Relaxed structures: amorphous SiO2/HfO2 with an oxide layer of 75% Mo and 25% Lu

Each slab has the added oxide between SiO2 below and HfO2 above. Learned potentials melted, quenched and relaxed it. DFT then relaxed only its middle, for up to 12 steps.

A slab (Hf24Lu2Mo6O117Si24), relaxed in r2SCAN:
173
Lattice="10.5 0 0 0 10.5 0 0 0 30" pbc="T T F"
O 9.89 1.242 5.033
O 2.17 0.05 5.073
O 4.675 0.869 5.099
O 7.197 1.579 5.276
O 4.207 8.718 5.435
O 5.341 3.475 5.554
Si 0.76 0.581 5.726
Si 3.661 10.243 5.703
Si 5.706 1.906 5.818
O 4.379 6.017 5.812
O 2.787 3.875 5.915
Si 8.631 1.666 6.026
Si 4.265 4.461 6.268
Si 4.683 7.5 6.425
O 0.191 9.733 6.433
O 8.65 3.185 6.615
O 0.354 4.46 6.583
O 1.183 1.843 6.651
O 6.298 7.531 6.687
Si 1.56 3.396 6.862
O 8.454 5.859 6.99
Si 9.352 4.511 7.219
O 8.646 0.603 7.268
O 3.704 10.429 7.328
O 5.608 1.663 7.435
Si 7.62 7.162 7.574
O 8.622 8.437 7.571
Si 9.533 9.768 7.575
O 3.813 7.754 7.781
O 4.452 4.374 7.892
Si 4.726 0.668 8.358
O 2.054 3.38 8.408
O 9.582 4.357 8.815
O 10.169 10.039 9.027
O 7.22 6.84 9.102
O 1.493 7.476 9.227
Si 3.129 7.553 9.219
O 5.712 10.311 9.316
O 3.76 1.426 9.35
Si 4.405 4.747 9.475
Si 2.695 2.57 9.626
O 3.72 6.163 9.756
O 5.92 4.747 10.002
O 3.508 8.702 10.311
O 1.505 1.819 10.357
O 3.567 3.693 10.381
Si 9.665 4.575 10.421
Si 6.95 5.918 10.413
Si 9.54 9.806 10.502
O 7.942 9.948 10.487
O 0.274 5.704 10.742
Si 0.69 7.255 10.652
O 9.93 8.267 10.838
Si 6.441 10.424 10.764
O 8.263 5.161 10.95
O 10 3.206 11.249
O 6.311 1.406 11.447
O 10.07 0.49 11.476
Si 0.398 1.879 11.507
O 6.32 6.841 11.564
O 1.716 7.599 11.842
Si 2.975 8.603 11.861
O 5.794 9.53 11.95
O 2.512 10.066 12.363
O 3.57 5.35 12.514
O 3.993 1.673 12.8
Si 5.604 1.888 12.825
O 1.293 1.885 12.876
O 5.731 3.524 12.864
O 4.068 7.976 12.86
Mo 5.981 8.009 13.054
Si 2.597 0.949 13.165
O 7.791 8.344 13.198
Mo 4.664 4.798 13.639
O 10.337 8.758 13.932
O 5.771 6.102 13.954
O 6.287 1.43 14.194
O 1.494 6.457 14.674
O 5.807 8.402 14.749
O 2.613 0.721 14.778
Mo 8.905 8.611 14.797
O 3.643 4.524 15.174
O 7.906 10.225 15.227
O 8.539 7.016 15.58
Si 6.614 0.753 15.655
Mo 2.547 5.957 15.885
O 10.49 1.057 15.989
O 5.274 0.052 16.191
Mo 1.667 0.805 16.341
O 3.634 7.276 16.283
O 9.725 8.923 16.508
O 7.324 1.612 16.832
Lu 5.246 8.634 16.896
O 2.087 2.175 17.32
O 1.578 5.564 17.287
O 1.818 9.809 17.267
Lu 8.954 0.239 17.4
Hf 8.771 7.509 17.686
O 7.28 9.007 17.657
O 6.995 6.067 17.875
O 9.969 6.456 18.902
O 5.005 8.207 19.029
O 9.78 8.892 19.013
O 0.116 0.832 19.069
O 8.01 3.992 19.195
O 2.771 4.082 19.211
O 2.662 0.601 19.345
O 5.488 0.614 19.344
O 7.959 0.568 19.285
O 0.26 3.919 19.278
O 5.599 4.08 19.27
O 2.176 7.627 19.269
Hf 1.434 5.695 19.443
Hf 1.423 9.488 19.442
Hf 1.623 2.375 19.54
Hf 6.758 2.256 19.584
Mo 6.949 5.515 19.567
O 7.622 7.458 19.672
Hf 6.731 9.377 19.709
Hf 4.119 4.134 20.734
Hf 9.401 7.611 20.736
Hf 3.953 7.702 20.689
Hf 9.411 0.525 20.778
Hf 4.085 0.589 20.806
Hf 9.466 3.97 20.774
O 3.033 5.871 20.915
O 5.608 5.941 20.928
O 8.264 2.292 20.992
O 3.048 2.394 21.046
O 8.22 5.64 20.998
O 2.907 9.364 21.002
O 0.329 2.277 21.237
O 5.575 2.375 21.212
O 0.296 5.866 21.213
O 0.309 9.36 21.205
O 8.212 9.365 21.162
O 5.444 9.323 21.288
O 4.409 0.6 22.885
O 9.659 0.597 22.878
O 4.418 4.093 22.884
O 9.669 4.087 22.88
O 4.411 7.602 22.888
O 9.663 7.597 22.881
O 1.687 0.598 23.079
O 6.937 0.596 23.08
O 1.696 4.094 23.072
O 6.946 4.095 23.072
O 1.689 7.596 23.079
O 6.938 7.597 23.081
Hf 0.575 2.346 23.364
Hf 5.825 2.347 23.367
Hf 0.58 5.842 23.363
Hf 5.829 5.844 23.368
Hf 0.574 9.347 23.365
Hf 5.822 9.348 23.373
Hf 3.158 0.598 24.469
Hf 8.41 0.595 24.465
Hf 3.162 4.094 24.466
Hf 8.413 4.092 24.463
Hf 3.16 7.597 24.47
Hf 8.413 7.594 24.465
O 4.453 2.347 24.841
O 9.703 2.341 24.838
O 4.457 5.846 24.837
O 9.708 5.841 24.831
O 9.703 9.347 24.835
O 4.452 9.352 24.845
O 7.263 2.348 24.893
O 2.011 2.35 24.894
O 2.016 5.844 24.892
O 7.268 5.843 24.893
O 2.011 9.347 24.892
O 7.263 9.346 24.895

A slab (Hf24Lu2Mo6O117Si24), relaxed in r2SCAN:
173
Lattice="10.5 0 0 0 10.5 0 0 0 30" pbc="T T F"
O 2.688 8.373 5.021
O 8.114 7.74 5.118
O 5.634 8.903 5.061
O 0.233 7.231 5.342
O 8.917 5.226 5.353
O 9.83 2.774 5.565
O 2.514 5.866 5.691
Si 4.132 8.754 5.723
O 1.936 1.716 5.841
O 7.098 3.295 5.769
Si 9.237 6.753 5.781
Si 1.753 7.309 5.868
Si 7.04 8.724 5.865
O 4.581 2.198 6.031
O 4.945 4.82 6.011
Si 8.638 3.799 6.066
O 7.721 10.191 6.084
O 3.812 10.216 6.331
O 10.269 0.332 6.437
Si 0.407 1.832 6.393
Si 5.612 3.394 6.435
Si 3.354 1.25 6.542
Si 3.883 5.871 6.586
O 4.424 7.41 6.611
Si 8.854 0.055 7.197
O 9.16 6.843 7.404
O 6.888 8.104 7.386
O 1.863 7.658 7.488
O 8.757 3.938 7.693
O 0.353 2.418 7.931
O 8.46 1.379 8.047
O 5.71 3.415 8.039
O 3.043 1.366 8.111
O 3.432 5.638 8.141
O 9.001 9.326 8.241
Si 8.254 7.881 8.258
Si 9.342 2.672 8.524
Si 2.546 6.866 8.766
Si 3.251 1.923 9.595
Si 5.567 3.659 9.598
O 3.645 7.769 9.618
O 7.803 7.29 9.678
O 3.987 3.35 9.845
O 1.391 6.497 9.847
O 6.228 5.083 9.917
O 9.261 2.776 10.115
O 4.045 0.684 10.278
O 1.866 2.131 10.404
O 6.307 2.531 10.486
Si 6.948 6.326 10.671
Si 4.144 7.615 11.174
O 5.681 7.098 11.323
Si 1.418 6.914 11.453
Si 9.269 2.356 11.687
O 8.051 5.808 11.734
Si 4.075 0.155 11.793
O 1.175 8.45 11.804
Si 1.588 1.788 11.941
O 3.022 6.641 11.873
O 4.218 9.074 11.911
O 0.023 1.346 11.983
Si 6.365 2.156 12.057
O 7.907 1.668 12.232
O 0.262 5.998 12.177
O 2.543 0.492 12.398
O 5.285 1.002 12.495
O 9.533 3.73 12.464
Si 9.347 5.327 12.582
O 6.059 3.532 12.898
O 2.004 2.904 13.037
Lu 0.953 9.45 13.59
O 9.479 8.989 13.686
O 8.95 5.55 14.147
O 0.691 1.066 14.546
Mo 5.606 4.119 14.66
Mo 2.06 2.135 14.815
O 1.923 7.856 14.905
O 4.121 3.262 15.002
O 5.513 5.827 15.127
Si 8.952 8.903 15.185
O 3.144 0.727 15.305
O 7.969 7.678 15.503
O 8.168 10.392 15.469
O 6.899 3.531 15.615
O 1.585 3.224 15.99
Mo 9.002 5.357 16.01
O 10.325 8.871 16.129
O 9.551 3.799 16.236
O 4.814 8.791 16.333
O 5.655 0.973 16.523
O 10.388 6.337 16.536
Mo 1.381 7.685 16.552
Lu 6.275 7.374 16.716
Hf 3.926 10.337 16.938
Mo 7.271 0.454 16.96
O 2.348 6.348 17.2
O 7.708 5.633 17.291
O 2.208 9.134 17.389
O 8.106 1.881 17.509
O 7.445 9.216 17.557
O 2.955 1.82 17.937
O 1.228 3.786 19.04
O 6.351 7.281 19.028
O 4.096 10.229 18.979
O 6.581 0.496 19.09
O 1.107 7.461 19.119
O 6.472 3.86 19.226
O 8.979 3.928 19.284
O 3.627 3.983 19.326
O 3.644 7.367 19.298
O 8.876 7.378 19.314
O 9.069 0.275 19.376
Hf 2.42 5.724 19.412
O 1.549 0.521 19.477
Mo 2.342 2.363 19.456
Hf 7.661 5.604 19.492
Hf 7.71 2.217 19.594
Hf 2.397 9.074 19.582
Hf 7.759 9.106 19.595
Hf 5.109 0.309 20.658
Hf 5.097 3.906 20.725
Hf 5.061 7.352 20.724
Hf 10.291 7.389 20.743
Hf 10.422 0.403 20.804
Hf 10.303 3.936 20.757
O 0.981 5.628 20.847
O 3.611 2.017 20.907
O 6.23 9.115 20.924
O 6.154 2.097 21
O 0.975 2.255 20.974
O 6.219 5.645 20.981
O 0.949 9.113 21.024
O 8.951 2.161 21.22
O 8.935 5.633 21.206
O 3.674 5.672 21.178
O 3.686 9.156 21.227
O 8.962 9.084 21.265
O 4.825 0.378 22.869
O 10.074 0.379 22.868
O 4.82 3.888 22.867
O 10.071 3.88 22.869
O 4.826 7.38 22.867
O 10.075 7.383 22.866
O 2.298 0.381 23.064
O 7.548 0.38 23.06
O 2.295 3.881 23.064
O 7.545 3.881 23.063
O 2.301 7.383 23.058
O 7.55 7.382 23.066
Hf 3.411 2.132 23.353
Hf 8.662 2.131 23.353
Hf 3.414 5.632 23.351
Hf 8.662 5.631 23.352
Hf 3.417 9.132 23.352
Hf 8.666 9.131 23.354
Hf 0.832 7.381 24.448
Hf 0.829 0.379 24.452
Hf 6.082 0.379 24.451
Hf 0.825 3.88 24.453
Hf 6.074 3.881 24.45
Hf 6.079 7.381 24.452
O 4.785 2.137 24.822
O 10.034 2.132 24.826
O 4.782 5.634 24.827
O 10.035 5.634 24.823
O 4.79 9.13 24.827
O 10.041 9.133 24.826
O 1.975 2.13 24.88
O 7.225 2.129 24.876
O 1.975 5.632 24.874
O 7.224 5.63 24.877
O 1.981 9.13 24.875
O 7.231 9.133 24.878

A slab (Hf24Lu2Mo6O117Si24), relaxed in r2SCAN:
173
Lattice="10.5 0 0 0 10.5 0 0 0 30" pbc="T T F"
O 8.064 9.692 5
O 6.904 7.275 5.242
O 8.141 2.042 5.441
O 1.685 6.778 5.511
O 9.667 7.594 5.516
O 1.143 9.414 5.505
O 4.306 6.373 5.638
Si 8.178 8.204 5.705
O 1.596 1.596 5.819
O 2.412 4.269 5.879
Si 8.206 0.493 5.995
Si 0.683 7.931 6.039
O 10.346 3.455 6.194
Si 2.838 5.842 6.165
Si 5.647 7.048 6.294
Si 0.858 0.258 6.387
O 9.749 0.4 6.509
Si 1.409 3.101 6.452
Si 8.802 3.103 6.518
O 8.108 4.556 6.693
O 5.395 8.51 7.023
O 6.993 0.261 7.09
O 7.948 8.412 7.326
O 6.148 6.028 7.442
O 0.767 7.976 7.669
O 2.857 6.079 7.759
Si 6.639 9.309 7.758
O 8.52 2.298 7.915
O 1.36 10.481 7.91
O 1.627 2.932 8.039
Si 7.375 5.182 8.01
Si 0.899 9.18 8.76
O 6.852 3.969 8.944
O 8.325 6.093 8.936
O 6.228 1.522 9.06
Si 7.482 2.507 9.129
Si 2.674 5.643 9.318
O 6.473 9.3 9.321
Si 2.491 2.746 9.416
O 3.663 1.625 9.453
O 3.273 4.163 9.567
O 10.041 9.404 9.597
O 2.2 8.864 9.675
O 1.131 5.532 9.866
Si 5.095 1.632 10.206
O 3.365 6.651 10.356
Si 8.358 6.156 10.543
O 1.581 2.389 10.737
O 7.99 2.654 10.676
Si 3.267 8.231 10.727
O 4.785 8.631 10.861
Si 6.201 9.575 10.94
O 8.643 7.637 11.021
Si 9.191 9.165 10.967
O 5.377 2.969 11.071
O 9.454 5.126 11.108
O 7.878 10.055 11.133
O 5.391 0.461 11.24
O 7.026 5.532 11.243
Si 0.505 5.421 11.362
Mo 6.92 3.758 11.85
O 2.511 8.591 12.149
O 0.66 6.791 12.184
O 10.327 9.285 12.155
Si 1.612 2.799 12.32
O 1.001 4.288 12.376
Si 1.006 8.288 12.621
O 6.363 8.994 12.634
O 3.142 3.028 12.834
O 5.541 4.353 13.068
O 7.846 3.286 13.157
O 0.849 1.785 13.345
Si 4.175 3.89 13.713
Mo 5.457 9.229 14.141
O 4.55 0.15 14.163
O 4.278 7.806 14.254
O 1.052 8.325 14.279
O 3.541 5.239 14.37
O 9.323 0.241 14.708
O 4.52 2.865 14.968
Mo 0.028 1.474 15.107
O 9.844 2.989 15.214
Si 4.166 6.478 15.213
O 6.584 9.269 15.511
O 1.951 1.267 15.672
O 0.163 5.997 15.77
Mo 1.167 7.345 15.827
O 5.525 6.336 15.985
Mo 3.39 2.181 16.237
O 2.902 6.881 16.211
O 7.195 1.673 16.453
Lu 8.307 10.153 16.594
O 8.065 4.423 16.67
O 10.129 0.998 17.027
O 2.789 3.554 17.019
O 0.642 8.355 17.125
Lu 7.253 6.384 17.164
O 8.571 8.067 17.247
O 4.313 1.164 17.341
Mo 7.2 3.09 17.462
O 5.689 4.103 17.635
O 8.645 2.99 18.791
O 8.566 10.143 18.785
O 8.604 6.067 18.941
Hf 9.799 8.042 18.904
O 6.37 2.198 19.042
O 6.03 6.517 19.015
O 0.59 6.312 19.082
O 3.476 6.415 19.085
O 3.418 9.709 19.118
Hf 10.064 1.051 19.195
O 0.711 2.883 19.167
O 5.936 9.73 19.164
O 0.542 9.772 19.207
Hf 4.634 0.93 19.444
O 3.776 2.836 19.354
Hf 4.566 4.711 19.378
Hf 9.992 4.582 19.484
Hf 4.614 8.102 19.587
O 8.452 8.109 20.482
Hf 7.381 9.887 20.542
Hf 7.357 6.32 20.605
Hf 1.998 6.393 20.625
Hf 1.984 9.764 20.643
Hf 7.405 2.736 20.694
Hf 2.152 2.798 20.654
O 8.589 1.134 20.759
O 3.196 0.994 20.886
O 8.505 4.508 20.9
O 5.942 4.562 20.888
O 3.143 4.652 20.862
O 0.721 1.076 21.021
O 3.228 8.054 21.022
O 5.972 1.032 21.126
O 0.672 4.613 21.103
O 0.693 8.03 21.079
O 5.977 8.01 21.122
O 1.842 2.809 22.743
O 1.847 6.305 22.743
O 7.098 6.299 22.748
O 1.842 9.803 22.743
O 7.098 2.806 22.752
O 7.092 9.809 22.75
O 4.568 2.805 22.937
O 9.818 2.81 22.948
O 4.57 6.306 22.945
O 9.819 6.309 22.94
O 4.566 9.808 22.945
O 9.812 9.806 22.935
Hf 0.428 1.056 23.223
Hf 5.683 1.058 23.235
Hf 0.433 4.56 23.229
Hf 5.685 4.555 23.231
Hf 0.432 8.059 23.225
Hf 5.681 8.057 23.231
Hf 3.095 2.805 24.327
Hf 8.346 2.807 24.338
Hf 3.094 6.305 24.331
Hf 8.348 6.306 24.333
Hf 3.092 9.805 24.33
Hf 8.346 9.805 24.332
O 1.795 1.056 24.696
O 7.048 1.06 24.711
O 1.797 4.561 24.706
O 7.049 4.556 24.709
O 1.799 8.058 24.7
O 7.051 8.055 24.702
O 4.237 1.06 24.756
O 9.49 1.051 24.751
O 4.239 4.551 24.75
O 9.492 4.561 24.756
O 4.24 8.055 24.756
O 9.493 8.058 24.753

A slab (Hf24Lu2Mo6O117Si24), relaxed in r2SCAN:
173
Lattice="10.5 0 0 0 10.5 0 0 0 31" pbc="T T F"
O 3.106 8.949 5.498
O 0.48 10.253 5.527
O 5.95 8.423 5.649
O 4.925 0.256 5.979
O 8.492 9.428 6.086
O 8.967 1.576 6.228
Si 4.584 9.181 6.176
Si 1.683 9.349 6.221
O 7.892 6.78 6.324
Si 9.61 0.079 6.406
Si 7.364 8.308 6.494
O 0.907 7.991 6.615
O 6.48 2.259 6.742
O 8.209 4.13 6.918
O 10.202 5.732 7.037
Si 8.014 2.541 7.15
Si 5.309 1.259 7.183
Si 8.597 5.654 7.268
O 2.145 10.183 7.533
O 3.987 2.076 7.551
Si 0.682 6.831 7.693
O 4.511 8.769 7.77
O 10.131 0.107 7.963
O 2.105 6.207 8.065
O 7.072 8.589 8.077
O 5.833 0.377 8.446
Si 1.116 0.447 8.526
O 1.533 2.036 8.511
O 8.243 2.182 8.722
Si 3.064 2.583 8.749
Si 5.747 9.278 8.716
O 3.358 4.165 8.817
O 8.265 6.064 8.818
O 0.012 7.313 9.098
Si 2.675 5.5 9.384
O 4.095 6.193 9.903
Si 9.149 6.877 9.896
O 1.163 10.392 10.018
O 3.6 1.783 10.054
Si 8.375 2.183 10.346
O 5.741 8.974 10.285
O 8.27 8.074 10.568
O 9.766 3.003 10.683
O 1.753 5.666 10.694
O 8.686 0.694 10.992
O 7.021 2.68 11.125
O 9.551 5.887 11.085
Si 6.782 8.14 11.211
O 2.099 8.307 11.302
Si 4.785 5.918 11.356
O 6.205 6.667 11.432
Si 1.495 9.782 11.468
Si 3.169 1.753 11.613
O 1.905 2.814 11.637
O 5.141 4.393 11.691
Si 2.161 6.79 11.847
Si 0.314 2.963 11.951
O 2.583 0.307 12.112
Si 5.858 3.053 12.247
O 0.035 9.668 12.24
Si 9.506 0.425 12.369
O 4.574 2.026 12.39
O 3.654 6.506 12.38
Si 10.016 5.749 12.614
O 6.787 8.851 12.67
O 10.41 1.664 12.809
O 0.009 4.239 12.866
O 0.936 6.633 12.902
O 8.432 0.301 13.607
O 6.566 3.155 13.696
O 9.069 6.391 13.681
O 2.809 4.443 13.817
O 4.434 8.691 14.177
Mo 7.324 9.521 14.303
O 1.619 8.912 14.492
Lu 10.437 7.559 14.838
O 8.436 8.517 15.127
Si 6.957 3.141 15.302
Mo 2.054 4.401 15.329
Mo 3.209 9.069 15.299
O 1.125 2.918 15.475
O 6.285 10.155 15.476
O 8.506 2.998 15.627
O 0.839 5.775 15.747
O 6.419 4.635 15.889
O 3.584 0.135 16.065
O 6.112 2.072 16.137
O 0.116 0.351 16.329
O 3.299 4.582 16.562
O 8.663 6.168 16.597
O 3.233 7.828 16.609
Lu 10.053 2.453 16.937
O 0.026 8.023 16.945
O 6.119 7.299 17.039
Mo 7.044 5.823 17.124
Hf 5.055 0.971 17.388
Mo 10.182 9.758 17.64
O 8.473 9.827 17.733
Hf 0.084 6.015 17.811
O 3.926 2.382 17.869
O 1.444 3.001 18.119
O 9.703 4.255 18.315
Hf 4.255 7.676 18.378
O 4.874 9.584 18.364
Hf 3.447 4.095 18.642
O 4.686 5.733 18.636
O 10.091 1.181 18.812
O 7.194 5.158 18.786
O 1.825 5.719 18.772
O 0.944 9.48 18.921
O 5.792 1.116 19.341
O 9.585 6.71 19.296
O 2.299 0.987 19.841
Mo 1.226 2.382 19.79
O 2.904 7.925 19.838
O 8 2.518 19.982
O 4.979 3.701 20.036
O 5.644 7.757 20.001
Hf 8.887 4.519 20.243
O 8.636 9.365 20.303
Hf 5.66 9.775 20.303
O 2.304 3.693 20.387
Hf 5.747 5.717 20.534
Hf 9.064 0.852 20.619
Hf 1.962 9.602 20.681
O 10.28 2.828 20.803
Hf 1.934 6.315 20.798
Hf 6.206 2.425 20.907
O 7.713 6.362 20.997
Hf 9.252 7.673 21.02
O 0.761 7.992 21.198
O 0.102 5.418 21.289
O 3.816 5.726 21.326
O 3.958 10.104 21.264
O 0.33 0.177 21.381
O 7.085 0.433 21.376
O 7.104 4.215 21.385
O 2.07 1.511 22.974
O 5.571 1.51 22.978
O 9.071 1.511 22.978
O 2.072 6.763 22.984
O 5.571 6.758 22.981
O 9.075 6.763 22.98
O 2.075 4.235 23.173
O 5.573 4.232 23.175
O 9.074 4.235 23.178
O 2.074 9.483 23.176
O 5.574 9.482 23.172
O 9.073 9.483 23.174
Hf 0.323 0.098 23.459
Hf 3.825 0.096 23.458
Hf 7.325 0.098 23.461
Hf 3.824 5.349 23.463
Hf 7.324 5.347 23.463
Hf 0.324 5.35 23.465
Hf 2.074 2.76 24.56
Hf 5.573 2.76 24.564
Hf 9.074 2.76 24.564
Hf 2.073 8.012 24.568
Hf 5.573 8.011 24.565
Hf 9.073 8.011 24.565
O 0.323 1.465 24.931
O 3.823 1.464 24.929
O 7.324 1.464 24.935
O 0.322 6.716 24.939
O 3.825 6.715 24.937
O 7.324 6.715 24.934
O 0.326 3.905 24.988
O 3.823 3.906 24.988
O 7.322 3.905 24.99
O 0.323 9.159 24.988
O 3.825 9.157 24.989
O 7.322 9.156 24.989

A slab (Hf24Lu2Mo6O117Si24), relaxed in r2SCAN:
173
Lattice="10.5 0 0 0 10.5 0 0 0 30" pbc="T T F"
O 5.563 3.87 5.005
O 8.309 4.967 5.02
O 2.836 3.386 5.24
O 0.028 6.51 5.279
O 0.514 9.245 5.395
O 0.252 3.848 5.503
O 1.137 1.319 5.697
Si 7.028 4.199 5.707
Si 9.777 5.136 5.741
O 6.629 0.207 5.9
O 9.182 0.542 5.919
O 7.637 2.713 5.916
Si 4.324 3.213 5.882
O 4.456 1.588 6.01
Si 1.472 2.885 5.976
Si 0.607 7.782 6.109
O 4.326 9.26 6.059
Si 0.201 0.11 6.23
Si 7.81 1.194 6.415
O 2.194 7.564 6.427
Si 5.103 0.162 6.452
O 6.644 5.121 7.002
Si 3.623 8.075 6.998
O 4.559 6.758 7.212
O 4.365 4.037 7.304
O 9.522 5.233 7.329
O 10.154 7.907 7.433
O 1.792 2.909 7.568
Si 5.218 5.362 7.77
O 0.399 10.289 7.852
O 7.838 1.337 8.017
O 5.194 0.178 8.059
O 3.38 8.829 8.424
Si 10.381 8.952 8.665
Si 9.353 4.765 8.86
Si 1.514 3.3 9.114
O 8.023 3.855 9.103
O 10.47 3.695 9.231
Si 4.363 9.835 9.235
Si 7.709 2.28 9.316
O 5.362 5.368 9.338
O 9.014 9.541 9.268
O 2.341 4.551 9.748
O 9.458 6.054 9.84
O 6.226 2.222 9.935
O 0.576 8.205 9.9
O 1.675 1.995 10.022
O 3.486 0.23 10.197
O 5.202 8.926 10.313
O 8.668 1.508 10.395
Si 8.773 10.42 10.585
Si 10.38 7.009 10.796
Si 5.329 5.585 10.927
Si 2.82 1.442 11.015
O 3.976 2.592 11.115
O 7.413 9.657 11.067
O 6.332 6.836 11.193
Si 5.547 2.686 11.326
Si 2.345 5.165 11.286
Si 6.343 8.445 11.344
O 3.821 5.889 11.425
O 1.153 6.272 11.41
O 5.923 4.242 11.646
O 9.351 7.596 11.939
O 9.733 10.123 11.874
O 2.055 4.13 12.445
O 2.274 1.105 12.461
O 6.032 1.631 12.47
O 6.804 8.444 12.979
Mo 8.63 9.036 13.012
O 8 0.28 13.657
Lu 1.903 2.609 13.818
Si 6.699 1.188 13.857
O 4.35 3.031 14.113
O 10.178 3.262 14.343
O 7.236 2.668 14.502
O 9.341 8.633 14.473
O 5.761 0.462 14.971
O 1.573 1.183 15.433
Mo 8.789 3.133 15.357
Mo 4.294 3.674 15.705
O 2.576 3.769 15.81
O 5.139 5.312 15.827
O 2.205 6.562 15.779
O 9.011 1.75 16.434
O 8.557 4.498 16.411
O 10.209 6.704 16.462
O 7.285 6.768 16.634
O 5.004 2.339 16.782
Hf 5.453 0.273 16.905
Hf 1.697 0.569 17.154
Mo 1.811 7.194 17.29
Hf 5.284 6.671 17.359
O 1.16 8.903 17.449
O 3.555 10.247 17.395
Mo 8.822 6.599 17.471
O 7.394 0.184 17.591
O 5.823 8.681 17.692
O 10.29 0.392 17.941
O 3.509 7.57 17.933
Si 8.771 0.977 17.953
O 3.788 4.838 17.965
O 2.438 2.32 18.179
O 8.932 8.139 18.371
O 1.111 6.192 18.599
O 8.461 2.26 18.917
O 8.728 5.488 19.01
O 5.918 5.86 19.015
Mo 3.312 3.562 19.099
O 5.323 0.333 19.216
O 1.814 0.153 19.403
Hf 3.568 9.444 19.423
O 5.175 3.123 19.464
Lu 7.129 3.927 19.479
Hf 6.888 9.333 19.48
Hf 0.175 9.316 19.551
O 8.748 10.328 19.614
O 1.994 4.367 19.922
O 2.107 8.221 20.091
O 5.04 8.372 20.245
Hf 1.648 6.308 20.731
O 7.38 7.743 20.656
O 10.315 7.691 20.674
Hf 8.774 1.4 20.925
Hf 5.277 1.494 20.901
O 10.483 2.411 20.867
O 3.384 2.5 20.89
Hf 8.871 6.393 20.921
Hf 5.497 6.585 20.902
Hf 1.654 1.424 20.976
O 7.092 2.528 21.11
O 3.639 5.809 21.208
O 7.083 5.219 21.33
O 0.122 10.386 21.344
O 3.62 10.492 21.298
O 6.882 10.478 21.305
O 0.02 5.266 21.423
O 1.797 1.154 22.993
O 5.302 1.152 22.992
O 8.8 1.156 22.993
O 1.806 6.404 23.006
O 5.305 6.404 23.006
O 8.808 6.409 23.012
O 1.801 3.878 23.198
O 5.304 3.877 23.195
O 8.803 3.881 23.201
O 1.806 9.125 23.19
O 5.304 9.123 23.191
O 8.805 9.127 23.199
Hf 0.054 4.995 23.494
Hf 3.553 4.992 23.486
Hf 7.053 4.995 23.492
Hf 0.055 10.243 23.475
Hf 3.554 10.241 23.473
Hf 7.053 10.24 23.477
Hf 1.8 2.402 24.581
Hf 5.302 2.402 24.58
Hf 8.801 2.403 24.582
Hf 1.807 7.658 24.588
Hf 5.304 7.656 24.589
Hf 8.807 7.66 24.595
O 0.049 1.108 24.95
O 3.552 1.109 24.944
O 7.05 1.108 24.949
O 0.051 3.549 25.015
O 7.05 3.55 25.014
O 3.551 3.55 25.01
O 0.062 6.362 24.97
O 3.557 6.361 24.961
O 7.055 6.361 24.967
O 0.059 8.806 25.008
O 3.555 8.806 25.009
O 7.053 8.804 25.01
